Relaxed structures: I41/a CaMoO4(001) on Fd-3m Si(100)

1 cell of CaMoO4(001) on 2 of Si(100), with [010] along [001]; the film is strained by +4.3% and +4.3% in the plane and −3.1% along its normal. The learned potential PET-MAD placed the film on the substrate, for up to three pairs of terminations. DFT then relaxed up to 6 Å on each side of the interface, with the rest of the substrate held and the rest of the film rigid, and the same atoms of each slab alone.

The interface (7 Ca, 4 H, 7 Mo, 28 O and 34 Si atoms), relaxed in r2SCAN+rVV10:
80
Lattice="3.8403 3.8403 0 -3.8403 3.8403 0 0 0 56" pbc="T T F"
H -1.918 5.5 6.677
H 1.923 5.5 6.677
H -1.926 3.691 7.827
H 1.915 3.691 7.827
Si -1.92 2.223 8.05
Si 1.92 2.223 8.05
Si -0.001 1.895 9.342
Si -0.001 5.736 9.342
Si 0 3.818 10.698
Si 0 7.658 10.698
Si -1.921 3.842 12.054
Si 1.92 3.842 12.054
Si -1.92 1.92 13.409
Si 1.92 1.92 13.409
Si 0 1.92 14.767
Si 0 5.76 14.767
Si 0 0 16.124
Si 0 3.84 16.124
Si -1.92 3.84 17.482
Si 1.92 3.84 17.482
Si -1.92 1.92 18.84
Si 1.92 1.92 18.84
Si 0 1.92 20.198
Si 0 5.76 20.198
Si 0 0 21.555
Si 0 3.84 21.555
Si -1.92 3.84 22.913
Si 1.92 3.84 22.913
Si -1.92 1.92 24.271
Si 1.92 1.92 24.271
Si 0 5.76 25.585
Si 0 1.92 25.673
Si -0.038 3.905 26.992
Si 0.035 7.614 26.992
Si 1.919 3.839 28.277
Si -1.922 3.839 28.448
Si -1.263 1.829 29.607
Si 1.259 2.008 29.606
O 1.935 2.143 31.11
O 1.903 5.534 31.111
Ca -1.921 3.84 32.139
Mo 1.921 3.836 32.311
O -0.209 0.299 32.857
O 0.209 3.549 32.858
O -1.522 5.673 33.709
O 1.521 5.859 33.714
Ca -0.001 1.922 34.637
Mo -0.001 5.761 34.678
O 0.264 4.292 35.64
O -0.267 7.23 35.642
O -1.588 2.377 36.432
O -2.256 5.305 36.432
Mo -1.925 3.84 37.4
Ca 1.917 3.841 37.397
O -3.392 3.511 38.366
O -0.459 4.176 38.364
O -1.471 1.592 39.167
O 1.462 2.256 39.169
Mo -0.004 1.92 40.134
Ca -0.004 5.761 40.135
O 0.33 0.455 41.101
O -0.336 3.384 41.103
O 2.252 2.377 41.907
O 1.585 5.305 41.907
Ca -1.923 3.841 42.872
Mo 1.916 3.84 42.875
O 0.448 3.511 43.841
O 3.381 4.176 43.839
O -1.46 5.427 44.657
O 1.45 6.1 44.659
Mo -0.005 5.761 45.624
Ca -0.006 1.921 45.656
O 0.296 4.266 46.562
O -0.31 7.257 46.559
O -1.627 2.263 47.443
O -2.225 5.42 47.448
Ca 1.914 3.839 48.227
Mo -1.93 3.84 48.32
O -3.365 3.635 49.289
O -0.5 4.044 49.296

The strained slab of I41/a CaMoO4(001) alone (7 Ca, 7 Mo and 28 O atoms), relaxed in r2SCAN+rVV10:
42
Lattice="3.8403 3.8403 0 -3.8403 3.8403 0 0 0 32" pbc="T T F"
O 2.122 2.406 6.842
O 1.713 5.27 6.84
Mo 1.916 3.838 7.816
Ca -1.926 3.839 7.907
O 0.337 3.542 8.692
O 3.495 4.135 8.69
O -1.501 5.456 9.572
O 1.494 6.06 9.573
Ca -0.005 1.918 10.479
Mo -0.004 5.759 10.508
O 0.334 4.307 11.476
O -0.343 7.213 11.476
O -1.59 2.375 12.296
O -2.257 5.303 12.296
Mo -1.927 3.839 13.264
Ca 1.915 3.84 13.261
O -3.394 3.51 14.23
O -0.461 4.175 14.228
O -1.473 1.591 15.031
O 1.46 2.254 15.033
Mo -0.006 1.919 15.998
Ca -0.006 5.76 15.999
O 0.328 0.454 16.965
O -0.338 3.383 16.967
O 2.25 2.375 17.771
O 1.583 5.303 17.771
Ca -1.925 3.84 18.736
Mo 1.914 3.839 18.739
O 0.446 3.51 19.705
O 3.379 4.175 19.703
O -1.462 5.426 20.521
O 1.448 6.099 20.523
Ca -0.008 1.919 21.52
Mo -0.007 5.76 21.488
O 0.294 4.265 22.427
O -0.311 7.256 22.423
O -1.629 2.261 23.308
O -2.227 5.419 23.312
Ca 1.912 3.837 24.091
Mo -1.932 3.838 24.184
O -3.367 3.634 25.153
O -0.502 4.043 25.16
